Relaxed structures from a DFT study of interstitial Ni at the Si core of the basal 30° Shockley partial in SiC (P63mc)

They can include metastable forms and reference structures, such as a clean host or a free molecule. Learned potentials proposed many of the starting structures, and made any amorphous part.

The defect in the perfect supercell (C448NiSi448, charge +1, net moment 1 μB), relaxed in r2SCAN:
897
Lattice="18.6574 -20.1532 -1.5388 18.6574 20.1532 1.5388 0 0 12.3107" pbc="T T T"
Si 17.756 -17.62 0.04
C 17.764 -15.733 0.008
Si 15.984 -15.108 0.004
Si 21.334 -15.094 0.015
C 15.99 -13.223 0.001
C 21.326 -13.216 0.004
Si 14.211 -12.592 0.001
Si 19.547 -12.586 0.003
Si 24.881 -12.591 0.003
C 14.214 -10.699 0
C 19.546 -10.696 0.001
C 24.877 -10.699 0.001
Si 10.66 -10.077 0
Si 15.99 -10.073 0.001
Si 21.324 -10.071 0.001
Si 26.655 -10.075 0.001
C 10.661 -8.189 0
C 15.992 -8.187 0
C 21.323 -8.186 0
C 26.653 -8.188 0
Si 7.109 -7.561 0
Si 12.438 -7.557 0.001
Si 17.768 -7.555 0
Si 23.1 -7.555 0
Si 28.43 -7.558 0
C 7.11 -5.666 0
C 12.439 -5.663 0.001
C 17.769 -5.662 0
C 23.099 -5.662 0
C 28.429 -5.664 0
Si 5.334 -5.047 0.001
Si 10.663 -5.04 0.001
Si 15.992 -5.038 0
Si 21.322 -5.037 0
Si 26.652 -5.039 0
Si 31.981 -5.044 0
C 5.335 -3.156 0.001
C 10.663 -3.151 0.001
C 15.992 -3.15 0.001
C 26.652 -3.151 0
C 31.981 -3.153 0
C 21.322 -3.15 0
Si 3.56 -2.538 0.006
Si 8.888 -2.522 0.001
Si 14.216 -2.519 0.001
Si 19.546 -2.519 0
Si 24.875 -2.519 0
Si 30.202 -2.522 0
C 3.569 -0.638 0.015
C 8.888 -0.626 0.002
C 14.216 -0.625 0.001
C 19.546 -0.625 0
C 24.875 -0.625 0
C 30.202 -0.626 0
C 35.514 -0.642 0.003
Si 5.349 -0.003 0.007
Si 10.666 -0.002 0.001
Si 15.993 -0.001 0.001
Si 21.322 -0.001 0
Si 26.65 -0.001 0
Si 31.975 -0.004 0.001
C 15.099 -15.738 1.54
C 20.435 -15.735 1.541
Si 18.657 -15.105 1.544
C 13.325 -13.226 1.539
C 18.658 -13.221 1.54
C 23.99 -13.224 1.541
Si 16.878 -12.59 1.54
Si 22.216 -12.586 1.542
C 11.549 -10.701 1.539
C 16.88 -10.698 1.539
C 22.213 -10.696 1.54
Si 13.325 -10.075 1.539
Si 18.657 -10.072 1.54
Si 23.99 -10.073 1.54
C 7.996 -8.19 1.539
C 13.326 -8.188 1.539
C 18.657 -8.186 1.539
C 23.988 -8.186 1.539
C 29.318 -8.19 1.539
Si 9.773 -7.559 1.539
Si 15.103 -7.556 1.539
Si 20.434 -7.554 1.539
Si 25.765 -7.556 1.539
C 9.774 -5.664 1.539
C 15.104 -5.662 1.539
C 20.434 -5.661 1.539
C 25.764 -5.662 1.539
C 31.094 -5.665 1.539
Si 7.998 -5.042 1.54
Si 13.327 -5.039 1.539
Si 18.657 -5.037 1.539
Si 23.987 -5.038 1.539
Si 29.316 -5.041 1.539
C 7.999 -3.152 1.54
C 13.328 -3.151 1.539
C 18.657 -3.15 1.539
C 23.987 -3.15 1.539
C 29.316 -3.152 1.539
Si 6.224 -2.524 1.541
Si 11.552 -2.52 1.54
Si 16.881 -2.519 1.539
Si 22.21 -2.519 1.539
Si 27.539 -2.52 1.539
Si 32.867 -2.525 1.54
C 6.227 -0.627 1.543
C 11.552 -0.625 1.54
C 16.881 -0.625 1.539
C 22.21 -0.625 1.539
C 27.539 -0.626 1.539
C 32.865 -0.627 1.541
Si 2.669 -0.009 1.543
Si 8.005 -0.003 1.542
Si 13.33 -0.002 1.54
Si 18.658 -0.001 1.539
Si 23.986 -0.001 1.539
Si 29.313 -0.002 1.539
Si 34.635 -0.004 1.546
C 8.006 1.887 1.545
C 13.329 1.887 1.54
C 18.658 1.887 1.539
C 23.986 1.887 1.539
C 29.313 1.887 1.54
C 34.643 1.888 1.542
Si 4.464 2.524 1.55
Si 9.783 2.519 1.542
Si 15.106 2.518 1.54
Si 20.434 2.518 1.539
Si 25.761 2.518 1.539
Si 31.085 2.52 1.541
C 4.446 4.418 1.542
C 9.777 4.413 1.541
C 15.105 4.412 1.539
C 20.434 4.412 1.539
C 25.763 4.413 1.539
C 31.092 4.414 1.539
Si 8.003 5.04 1.542
Si 13.329 5.036 1.54
Si 18.658 5.035 1.539
Si 23.986 5.036 1.539
Si 29.313 5.038 1.539
C 7.998 6.927 1.54
C 13.327 6.925 1.54
C 18.657 6.924 1.539
C 23.987 6.925 1.539
C 29.317 6.926 1.539
Si 11.552 7.557 1.54
Si 16.881 7.554 1.539
Si 22.21 7.554 1.539
Si 27.539 7.557 1.539
C 16.88 9.449 1.539
C 22.211 9.449 1.539
C 11.55 9.451 1.539
C 27.541 9.451 1.539
Si 13.327 10.073 1.539
Si 18.657 10.07 1.539
Si 23.988 10.072 1.539
C 13.325 11.962 1.539
C 18.657 11.96 1.539
C 23.989 11.961 1.539
Si 15.102 12.589 1.539
Si 20.434 12.588 1.539
C 15.101 14.485 1.54
C 20.434 14.484 1.539
Si 18.655 15.1 1.54
C 18.654 16.992 1.541
Si 16.869 17.613 1.539
C 18.659 -18.265 1.553
Si 20.435 -17.629 1.554
C 0.895 -0.639 1.556
C 2.679 1.885 1.559
Si 18.62 20.09 1.596
Si 17.762 -17.63 3.079
C 17.766 -15.736 3.078
Si 15.987 -15.11 3.077
Si 21.328 -15.108 3.078
C 15.991 -13.225 3.078
C 21.325 -13.222 3.078
Si 14.212 -12.593 3.078
Si 19.547 -12.587 3.078
Si 24.881 -12.592 3.079
C 14.214 -10.7 3.078
C 19.547 -10.697 3.078
C 24.878 -10.699 3.078
Si 10.66 -10.077 3.078
Si 15.99 -10.074 3.078
Si 21.324 -10.071 3.078
Si 26.655 -10.075 3.078
C 10.661 -8.189 3.078
C 15.992 -8.187 3.078
C 21.323 -8.185 3.078
C 26.653 -8.188 3.078
Si 7.108 -7.561 3.078
Si 12.438 -7.557 3.078
Si 17.768 -7.555 3.078
Si 23.1 -7.554 3.078
Si 28.43 -7.558 3.078
C 7.108 -5.665 3.078
C 12.439 -5.663 3.078
C 17.769 -5.662 3.078
C 23.099 -5.662 3.078
C 28.429 -5.664 3.078
Si 5.332 -5.044 3.078
Si 10.663 -5.04 3.078
Si 15.992 -5.038 3.078
Si 21.322 -5.037 3.078
Si 26.652 -5.039 3.078
Si 31.981 -5.043 3.078
C 5.332 -3.153 3.078
C 10.663 -3.151 3.079
C 15.992 -3.15 3.078
C 26.651 -3.151 3.078
C 31.981 -3.153 3.078
C 21.322 -3.15 3.078
Si 3.557 -2.526 3.079
Si 8.888 -2.522 3.079
Si 14.217 -2.519 3.078
Si 19.546 -2.519 3.078
Si 24.874 -2.519 3.078
Si 30.202 -2.522 3.078
C 3.557 -0.627 3.079
C 8.889 -0.626 3.08
C 14.216 -0.625 3.078
C 19.546 -0.625 3.078
C 24.874 -0.625 3.078
C 30.202 -0.626 3.078
C 35.536 -0.627 3.078
Si 5.338 -0.004 3.08
Si 10.667 -0.002 3.079
Si 15.994 -0.001 3.078
Si 21.322 -0.001 3.078
Si 26.649 -0.001 3.078
Si 31.975 -0.003 3.079
C 5.34 1.887 3.084
C 10.667 1.887 3.08
C 15.993 1.887 3.078
C 21.322 1.887 3.078
C 26.65 1.887 3.078
C 31.978 1.887 3.078
Si 7.119 2.52 3.082
Si 12.444 2.518 3.079
Si 17.77 2.518 3.078
Si 23.098 2.518 3.078
Si 28.423 2.519 3.078
Si 33.749 2.522 3.082
C 7.112 4.414 3.08
C 12.441 4.413 3.079
C 17.769 4.412 3.078
C 23.099 4.412 3.078
C 28.427 4.413 3.078
Si 5.338 5.043 3.082
Si 10.666 5.038 3.079
Si 15.993 5.036 3.078
Si 21.322 5.035 3.078
Si 26.65 5.037 3.078
Si 31.977 5.04 3.078
C 10.663 6.926 3.079
C 15.992 6.924 3.078
C 21.322 6.924 3.078
C 26.652 6.925 3.078
Si 8.888 7.559 3.079
Si 14.216 7.555 3.078
Si 19.546 7.554 3.078
Si 24.875 7.555 3.078
Si 30.204 7.559 3.078
C 14.215 9.45 3.078
C 19.546 9.449 3.078
C 8.885 9.452 3.078
C 24.876 9.45 3.078
Si 10.662 10.075 3.078
Si 15.992 10.071 3.078
Si 21.323 10.071 3.078
Si 26.653 10.074 3.078
C 15.991 11.96 3.078
C 21.323 11.961 3.078
Si 12.437 12.593 3.078
Si 17.768 12.588 3.078
Si 23.1 12.59 3.078
C 17.767 14.483 3.079
C 23.101 14.486 3.078
Si 15.988 15.105 3.079
Si 21.324 15.103 3.079
C 15.988 16.996 3.079
C 21.324 16.994 3.08
Si 19.548 17.614 3.083
C 18.658 -18.266 4.608
Si 20.434 -17.628 4.603
C 15.098 -15.738 4.614
C 20.434 -15.735 4.616
Si 18.656 -15.105 4.612
C 13.324 -13.226 4.616
C 18.658 -13.221 4.616
C 23.99 -13.224 4.617
Si 16.878 -12.59 4.616
Si 22.216 -12.586 4.614
C 11.549 -10.701 4.617
C 16.88 -10.698 4.617
C 22.213 -10.696 4.616
Si 13.325 -10.075 4.616
Si 18.657 -10.072 4.616
Si 23.99 -10.073 4.617
C 7.996 -8.19 4.617
C 13.326 -8.188 4.617
C 18.657 -8.186 4.617
C 23.988 -8.187 4.617
C 29.318 -8.19 4.617
Si 9.773 -7.559 4.617
Si 15.103 -7.556 4.617
Si 20.434 -7.554 4.617
Si 25.765 -7.556 4.617
C 9.774 -5.664 4.617
C 15.104 -5.662 4.617
C 20.434 -5.661 4.617
C 25.764 -5.662 4.617
C 31.093 -5.665 4.616
Si 7.998 -5.042 4.617
Si 13.327 -5.039 4.617
Si 18.657 -5.037 4.617
Si 23.987 -5.038 4.617
Si 29.316 -5.041 4.616
C 7.998 -3.152 4.617
C 13.328 -3.151 4.617
C 18.657 -3.15 4.617
C 23.987 -3.15 4.617
C 29.316 -3.152 4.616
Si 6.223 -2.524 4.617
Si 11.553 -2.521 4.617
Si 16.881 -2.519 4.617
Si 22.21 -2.519 4.617
Si 27.538 -2.52 4.616
Si 32.868 -2.523 4.616
C 0.89 -0.629 4.615
C 6.223 -0.627 4.618
C 11.553 -0.626 4.618
C 16.881 -0.625 4.617
C 22.21 -0.625 4.617
C 27.538 -0.626 4.616
C 32.868 -0.626 4.616
Si 2.668 -0.005 4.617
Si 8.003 -0.003 4.618
Si 13.33 -0.002 4.617
Si 18.658 -0.001 4.617
Si 23.986 -0.001 4.617
Si 29.312 -0.002 4.616
Si 34.642 -0.003 4.616
C 2.671 1.887 4.617
C 8.003 1.887 4.618
C 13.33 1.887 4.618
C 18.658 1.887 4.617
C 23.986 1.887 4.617
C 29.313 1.887 4.616
C 34.645 1.888 4.616
Si 4.45 2.521 4.619
Si 9.781 2.519 4.618
Si 15.107 2.518 4.617
Si 20.434 2.518 4.617
Si 25.761 2.518 4.616
Si 31.086 2.52 4.616
C 4.445 4.415 4.618
C 9.776 4.413 4.618
C 15.105 4.412 4.617
C 20.434 4.412 4.617
C 25.763 4.413 4.617
C 31.091 4.414 4.616
Si 8.002 5.04 4.618
Si 13.329 5.037 4.617
Si 18.658 5.035 4.617
Si 23.986 5.036 4.617
Si 29.313 5.038 4.616
C 7.998 6.927 4.617
C 13.328 6.925 4.617
C 18.657 6.924 4.617
C 23.987 6.925 4.617
C 29.317 6.926 4.617
Si 11.552 7.557 4.617
Si 16.881 7.554 4.617
Si 22.21 7.554 4.617
Si 27.539 7.557 4.617
C 16.88 9.449 4.617
C 22.211 9.449 4.617
C 11.55 9.451 4.617
C 27.541 9.451 4.617
Si 13.327 10.073 4.617
Si 18.657 10.07 4.617
Si 23.988 10.072 4.617
C 13.326 11.962 4.617
C 18.657 11.96 4.617
C 23.988 11.962 4.617
Si 15.102 12.59 4.617
Si 20.434 12.589 4.617
C 15.101 14.486 4.617
C 20.433 14.485 4.617
Si 18.655 15.104 4.617
C 18.655 16.995 4.618
Si 16.877 17.627 4.616
Si 18.654 20.149 4.626
Si 17.744 -17.621 6.117
C 17.762 -15.733 6.146
Si 21.333 -15.093 6.14
Si 33.745 2.521 6.148
Si 15.983 -15.107 6.151
C 15.989 -13.223 6.155
C 21.325 -13.216 6.153
Si 14.21 -12.592 6.155
Si 19.546 -12.587 6.153
Si 24.881 -12.591 6.155
C 14.214 -10.699 6.155
C 19.546 -10.697 6.155
C 24.877 -10.699 6.156
Si 10.66 -10.077 6.155
Si 15.99 -10.073 6.155
Si 21.324 -10.072 6.155
Si 26.655 -10.076 6.156
C 10.661 -8.189 6.155
C 15.992 -8.187 6.156
C 21.323 -8.186 6.156
C 26.653 -8.188 6.156
Si 7.108 -7.561 6.155
Si 12.438 -7.557 6.155
Si 17.768 -7.555 6.156
Si 23.1 -7.555 6.156
Si 28.43 -7.558 6.156
C 7.109 -5.665 6.156
C 12.439 -5.663 6.156
C 17.769 -5.662 6.156
C 23.099 -5.662 6.156
C 28.429 -5.664 6.155
Si 5.333 -5.045 6.155
Si 10.663 -5.04 6.156
Si 15.992 -5.038 6.156
Si 21.322 -5.037 6.156
Si 26.652 -5.039 6.155
Si 31.981 -5.044 6.154
C 5.333 -3.153 6.155
C 10.663 -3.151 6.156
C 15.992 -3.15 6.156
C 26.651 -3.151 6.155
C 31.98 -3.153 6.154
C 21.322 -3.15 6.156
Si 3.558 -2.527 6.153
Si 8.888 -2.522 6.156
Si 14.217 -2.519 6.156
Si 19.546 -2.519 6.156
Si 24.874 -2.519 6.155
Si 30.202 -2.522 6.154
C 3.558 -0.627 6.155
C 8.889 -0.626 6.156
C 14.217 -0.625 6.156
C 19.546 -0.625 6.156
C 24.874 -0.625 6.155
C 30.201 -0.626 6.154
C 35.535 -0.628 6.154
Si 5.338 -0.004 6.155
Si 10.667 -0.002 6.156
Si 15.994 -0.001 6.156
Si 21.322 -0.001 6.156
Si 26.649 -0.001 6.155
Si 31.974 -0.003 6.152
C 5.341 1.886 6.153
C 10.666 1.887 6.156
C 15.993 1.887 6.156
C 21.322 1.887 6.156
C 26.65 1.887 6.155
C 31.975 1.887 6.153
Si 7.119 2.52 6.155
Si 12.443 2.518 6.156
Si 17.77 2.518 6.156
Si 23.098 2.518 6.155
Si 28.424 2.519 6.155
C 7.111 4.414 6.156
C 12.441 4.413 6.156
C 17.769 4.412 6.156
C 23.099 4.412 6.155
C 28.427 4.413 6.155
Si 5.338 5.043 6.154
Si 10.666 5.038 6.156
Si 15.993 5.036 6.156
Si 21.322 5.035 6.155
Si 26.65 5.037 6.155
Si 31.977 5.04 6.154
C 10.663 6.926 6.156
C 15.992 6.924 6.156
C 21.322 6.924 6.155
C 26.652 6.925 6.155
Si 8.888 7.559 6.156
Si 14.216 7.555 6.156
Si 19.546 7.554 6.155
Si 24.875 7.555 6.155
Si 30.203 7.559 6.155
C 14.215 9.45 6.156
C 19.546 9.449 6.155
C 8.885 9.452 6.156
C 24.876 9.45 6.155
Si 10.662 10.075 6.156
Si 15.992 10.071 6.155
Si 21.323 10.071 6.155
Si 26.652 10.074 6.155
C 15.991 11.96 6.155
C 21.323 11.961 6.155
Si 12.437 12.593 6.155
Si 17.767 12.588 6.155
Si 23.1 12.591 6.155
C 17.766 14.484 6.154
C 23.1 14.487 6.155
Si 15.989 15.107 6.155
Si 21.323 15.107 6.155
C 15.989 16.999 6.154
C 21.323 16.999 6.155
Si 19.546 17.625 6.154
C 18.583 -18.298 7.61
Si 20.533 -17.557 7.634
C 15.099 -15.736 7.693
C 20.44 -15.709 7.688
Si 18.648 -15.103 7.682
C 13.324 -13.225 7.694
C 18.656 -13.223 7.692
C 23.991 -13.223 7.694
Si 16.876 -12.588 7.692
Si 22.216 -12.587 7.693
C 11.549 -10.701 7.694
C 16.88 -10.698 7.694
C 22.212 -10.697 7.695
Si 13.324 -10.074 7.694
Si 18.657 -10.072 7.694
Si 23.99 -10.073 7.695
C 7.996 -8.19 7.694
C 13.326 -8.187 7.694
C 18.657 -8.187 7.695
C 23.988 -8.187 7.695
C 29.318 -8.19 7.694
Si 9.773 -7.559 7.694
Si 15.103 -7.556 7.694
Si 20.434 -7.554 7.694
Si 25.765 -7.556 7.694
C 9.774 -5.664 7.695
C 15.104 -5.662 7.695
C 20.434 -5.662 7.694
C 25.764 -5.663 7.694
C 31.094 -5.665 7.694
Si 7.998 -5.042 7.694
Si 13.327 -5.039 7.695
Si 18.657 -5.037 7.694
Si 23.987 -5.038 7.694
Si 29.316 -5.041 7.694
C 7.999 -3.152 7.695
C 13.328 -3.151 7.695
C 18.657 -3.15 7.695
C 23.987 -3.15 7.694
C 29.316 -3.152 7.694
Si 6.224 -2.524 7.693
Si 11.552 -2.52 7.695
Si 16.881 -2.519 7.695
Si 22.21 -2.519 7.694
Si 27.539 -2.52 7.694
Si 32.866 -2.526 7.692
C 0.896 -0.647 7.67
C 6.226 -0.627 7.692
C 11.552 -0.625 7.695
C 16.881 -0.625 7.695
C 22.21 -0.625 7.694
C 27.539 -0.626 7.694
C 32.862 -0.628 7.69
Si 2.669 -0.011 7.689
Si 8.005 -0.003 7.694
Si 13.33 -0.002 7.695
Si 18.658 -0.001 7.695
Si 23.986 -0.001 7.694
Si 29.312 -0.002 7.693
Si 34.632 -0.006 7.684
C 2.681 1.884 7.669
C 8.003 1.887 7.694
C 13.329 1.887 7.695
C 18.658 1.887 7.695
C 23.986 1.887 7.694
C 29.312 1.887 7.693
C 34.633 1.887 7.688
Si 4.466 2.524 7.687
Si 9.781 2.519 7.695
Si 15.106 2.518 7.695
Si 20.434 2.518 7.694
Si 25.761 2.518 7.694
Si 31.084 2.519 7.691
C 4.446 4.417 7.695
C 9.776 4.413 7.695
C 15.105 4.412 7.695
C 20.434 4.412 7.694
C 25.763 4.413 7.694
C 31.092 4.414 7.693
Si 8.003 5.04 7.694
Si 13.329 5.036 7.695
Si 18.658 5.035 7.694
Si 23.986 5.036 7.694
Si 29.313 5.038 7.694
C 7.998 6.927 7.695
C 13.327 6.925 7.695
C 18.657 6.924 7.694
C 23.987 6.925 7.694
C 29.317 6.926 7.694
Si 11.552 7.557 7.695
Si 16.881 7.554 7.695
Si 22.21 7.554 7.694
Si 27.539 7.557 7.694
C 16.88 9.449 7.694
C 22.211 9.449 7.694
C 11.55 9.451 7.695
C 27.541 9.451 7.694
Si 13.327 10.073 7.694
Si 18.657 10.07 7.694
Si 23.988 10.072 7.694
C 13.325 11.962 7.694
C 18.657 11.96 7.694
C 23.988 11.962 7.694
Si 15.102 12.589 7.693
Si 20.434 12.588 7.693
C 15.101 14.485 7.692
C 20.433 14.484 7.693
Si 18.655 15.102 7.691
C 18.654 16.993 7.69
Si 16.877 17.625 7.692
Si 18.653 20.147 7.683
Ni 19.537 -18.755 9.191
C 17.76 -15.709 9.234
Si 15.971 -15.095 9.232
Si 21.338 -15.099 9.236
C 15.987 -13.217 9.233
C 21.325 -13.22 9.234
Si 14.208 -12.588 9.233
Si 19.546 -12.589 9.233
Si 24.881 -12.591 9.234
C 14.213 -10.698 9.233
C 19.546 -10.699 9.233
C 24.877 -10.699 9.234
Si 10.66 -10.077 9.233
Si 15.99 -10.073 9.233
Si 21.323 -10.072 9.233
Si 26.655 -10.076 9.234
C 10.661 -8.189 9.233
C 15.992 -8.187 9.233
C 21.323 -8.187 9.233
C 26.653 -8.188 9.233
Si 7.109 -7.561 9.233
Si 12.438 -7.557 9.233
Si 17.768 -7.555 9.233
Si 23.1 -7.555 9.233
Si 28.43 -7.558 9.233
C 7.11 -5.666 9.233
C 12.439 -5.663 9.233
C 17.769 -5.662 9.233
C 23.099 -5.662 9.233
C 28.429 -5.664 9.233
Si 5.334 -5.047 9.233
Si 10.663 -5.04 9.233
Si 15.992 -5.038 9.233
Si 21.322 -5.037 9.233
Si 26.652 -5.039 9.233
Si 31.981 -5.044 9.232
C 5.335 -3.156 9.233
C 10.663 -3.151 9.234
C 15.992 -3.15 9.233
C 21.322 -3.15 9.233
C 26.652 -3.151 9.233
C 31.981 -3.153 9.232
Si 3.56 -2.54 9.227
Si 8.888 -2.522 9.234
Si 14.216 -2.519 9.234
Si 19.546 -2.519 9.233
Si 24.875 -2.519 9.233
Si 30.202 -2.522 9.233
C 3.569 -0.64 9.218
C 8.888 -0.626 9.234
C 14.216 -0.625 9.234
C 19.546 -0.625 9.233
C 24.875 -0.625 9.233
C 30.202 -0.626 9.233
C 35.507 -0.65 9.226
Si 5.348 -0.004 9.229
Si 10.666 -0.002 9.234
Si 15.993 -0.001 9.234
Si 21.322 -0.001 9.233
Si 26.65 -0.001 9.233
Si 31.975 -0.004 9.231
C 5.342 1.888 9.232
C 10.665 1.887 9.234
C 15.993 1.887 9.234
C 21.322 1.887 9.233
C 26.65 1.887 9.233
C 31.972 1.887 9.23
Si 7.124 2.521 9.233
Si 12.443 2.518 9.234
Si 17.77 2.518 9.233
Si 23.098 2.518 9.233
Si 28.424 2.519 9.233
Si 33.739 2.523 9.223
C 7.113 4.415 9.234
C 12.44 4.413 9.234
C 17.769 4.412 9.233
C 23.099 4.412 9.233
C 28.428 4.413 9.233
Si 5.341 5.046 9.232
Si 10.666 5.038 9.234
Si 15.993 5.036 9.233
Si 21.322 5.035 9.233
Si 26.65 5.037 9.233
Si 31.975 5.041 9.232
C 10.662 6.926 9.234
C 15.992 6.924 9.233
C 21.322 6.924 9.233
C 26.652 6.925 9.233
Si 8.888 7.559 9.234
Si 14.216 7.555 9.233
Si 19.546 7.554 9.233
Si 24.875 7.555 9.233
Si 30.203 7.559 9.233
C 14.215 9.45 9.233
C 19.546 9.449 9.233
C 8.885 9.452 9.234
C 24.876 9.45 9.233
Si 10.662 10.075 9.233
Si 15.992 10.071 9.233
Si 21.323 10.071 9.233
Si 26.653 10.074 9.233
C 15.991 11.96 9.232
C 21.323 11.96 9.233
Si 12.437 12.593 9.233
Si 17.767 12.587 9.232
Si 23.101 12.589 9.233
C 17.766 14.482 9.23
C 23.101 14.485 9.233
Si 15.988 15.103 9.23
Si 21.324 15.101 9.231
C 15.986 16.993 9.228
C 21.325 16.991 9.23
Si 19.549 17.608 9.223
Si 17.665 -17.561 9.265
Si 18.613 20.07 10.703
C 18.608 -18.265 10.844
Si 20.488 -17.565 10.845
C 15.1 -15.736 10.773
C 20.439 -15.712 10.781
Si 18.651 -15.1 10.783
C 13.324 -13.225 10.772
C 18.657 -13.22 10.774
C 23.991 -13.222 10.774
Si 16.876 -12.588 10.774
Si 22.216 -12.587 10.775
C 11.549 -10.701 10.772
C 16.88 -10.697 10.772
C 22.212 -10.697 10.773
Si 13.324 -10.074 10.773
Si 18.657 -10.072 10.772
Si 23.99 -10.073 10.773
C 7.996 -8.191 10.772
C 13.326 -8.187 10.772
C 18.657 -8.187 10.772
C 23.988 -8.187 10.772
C 29.318 -8.19 10.772
Si 9.773 -7.559 10.772
Si 15.103 -7.556 10.772
Si 20.434 -7.554 10.772
Si 25.765 -7.556 10.772
C 9.774 -5.664 10.772
C 15.104 -5.662 10.772
C 20.434 -5.662 10.772
C 25.764 -5.663 10.772
C 31.094 -5.665 10.772
Si 7.998 -5.042 10.772
Si 13.327 -5.039 10.772
Si 18.657 -5.037 10.772
Si 23.987 -5.038 10.772
Si 29.317 -5.041 10.772
C 7.998 -3.152 10.772
C 13.328 -3.151 10.773
C 18.657 -3.15 10.772
C 23.987 -3.15 10.772
C 29.316 -3.152 10.772
Si 6.223 -2.525 10.772
Si 11.552 -2.52 10.773
Si 16.881 -2.519 10.772
Si 22.21 -2.519 10.772
Si 27.539 -2.52 10.772
Si 32.865 -2.526 10.771
C 0.881 -0.682 10.768
C 6.223 -0.626 10.773
C 11.552 -0.625 10.773
C 16.881 -0.625 10.772
C 22.21 -0.625 10.772
C 27.539 -0.626 10.772
C 32.865 -0.628 10.772
Si 2.737 -0.06 10.771
Si 8.004 -0.002 10.773
Si 13.33 -0.002 10.773
Si 18.658 -0.001 10.772
Si 23.986 -0.001 10.772
Si 29.313 -0.002 10.772
Si 34.637 -0.011 10.771
C 2.763 1.898 10.776
C 8.003 1.888 10.774
C 13.329 1.887 10.773
C 18.658 1.887 10.772
C 23.986 1.887 10.772
C 29.314 1.887 10.772
C 34.611 1.884 10.77
Si 4.497 2.534 10.785
Si 9.781 2.519 10.773
Si 15.106 2.518 10.772
Si 20.434 2.518 10.772
Si 25.762 2.518 10.772
Si 31.086 2.52 10.771
C 4.455 4.421 10.775
C 9.776 4.413 10.773
C 15.105 4.412 10.772
C 20.434 4.412 10.772
C 25.764 4.413 10.772
C 31.093 4.414 10.772
Si 8.003 5.04 10.774
Si 13.329 5.036 10.773
Si 18.658 5.035 10.772
Si 23.986 5.036 10.772
Si 29.313 5.038 10.772
C 7.998 6.927 10.773
C 13.327 6.925 10.773
C 18.657 6.924 10.772
C 23.987 6.925 10.772
C 29.317 6.926 10.772
Si 11.552 7.557 10.773
Si 16.881 7.554 10.772
Si 22.21 7.554 10.772
Si 27.539 7.557 10.772
C 16.88 9.449 10.772
C 22.211 9.449 10.772
C 11.55 9.451 10.772
C 27.541 9.451 10.772
Si 13.327 10.073 10.772
Si 18.657 10.07 10.772
Si 23.988 10.072 10.772
C 13.325 11.962 10.772
C 18.657 11.96 10.771
C 23.989 11.961 10.772
Si 15.102 12.589 10.771
Si 20.434 12.587 10.771
C 15.101 14.484 10.77
C 20.434 14.484 10.771
Si 18.655 15.099 10.769
C 18.653 16.99 10.766
Si 16.866 17.608 10.769
C 5.351 1.888 12.323
C 10.665 1.887 12.312
C 15.993 1.887 12.311
C 21.322 1.887 12.311
C 26.65 1.887 12.311
C 31.973 1.886 12.313
Si 7.128 2.521 12.318
Si 12.443 2.518 12.312
Si 17.77 2.518 12.311
Si 23.098 2.518 12.311
Si 28.424 2.519 12.311
Si 33.739 2.523 12.322
C 7.114 4.415 12.313
C 12.44 4.413 12.312
C 17.769 4.412 12.311
C 23.099 4.412 12.311
C 28.428 4.413 12.311
Si 5.342 5.047 12.317
Si 10.666 5.038 12.312
Si 15.993 5.036 12.311
Si 21.322 5.035 12.311
Si 26.65 5.037 12.311
Si 31.975 5.041 12.311
C 10.663 6.926 12.312
C 15.992 6.924 12.311
C 21.322 6.924 12.311
C 26.652 6.925 12.311
Si 8.888 7.559 12.312
Si 14.216 7.555 12.311
Si 19.546 7.554 12.311
Si 24.875 7.555 12.311
Si 30.203 7.559 12.311
C 14.215 9.45 12.311
C 19.546 9.449 12.311
C 24.876 9.45 12.311
C 8.885 9.452 12.311
Si 10.662 10.075 12.311
Si 15.992 10.071 12.311
Si 21.323 10.071 12.311
Si 26.653 10.074 12.311
C 15.991 11.961 12.311
C 21.323 11.96 12.311
Si 12.437 12.593 12.311
Si 17.768 12.587 12.31
Si 23.101 12.589 12.311
C 17.767 14.483 12.31
C 23.102 14.485 12.311
Si 15.988 15.101 12.311
Si 21.325 15.101 12.31
C 15.985 16.99 12.311
C 21.326 16.993 12.31
Si 19.544 17.597 12.308
